Relaxed surfaces of AcRu3Ta2 (P4/mmm)

Miller indices refer to the conventional cell with roughly a = 3.2 Å, c = 11.0 Å. A slab's termination, or an adsorbate's site, needn't be the most stable one. Unless it was free, the lattice is the bulk crystal's, which may come from another functional.

A (001) slab (2 Ac, 6 Ru and 4 Ta atoms), relaxed in r2SCAN with the first 6 atoms held:
12
Lattice="4.5179 0 0 0 4.5179 0 0 0 26.6787" pbc="T T F"
Ta 0 0 11.686
Ta 2.259 2.259 11.686
Ru 2.259 0 13.339
Ru 0 2.259 13.339
Ta 0 0 14.993
Ta 2.259 2.259 14.993
Ac 0 0 8.238
Ru 2.259 0 10.321
Ru 0 2.259 10.321
Ru 2.259 0 16.358
Ru 0 2.259 16.358
Ac 2.259 2.259 18.44
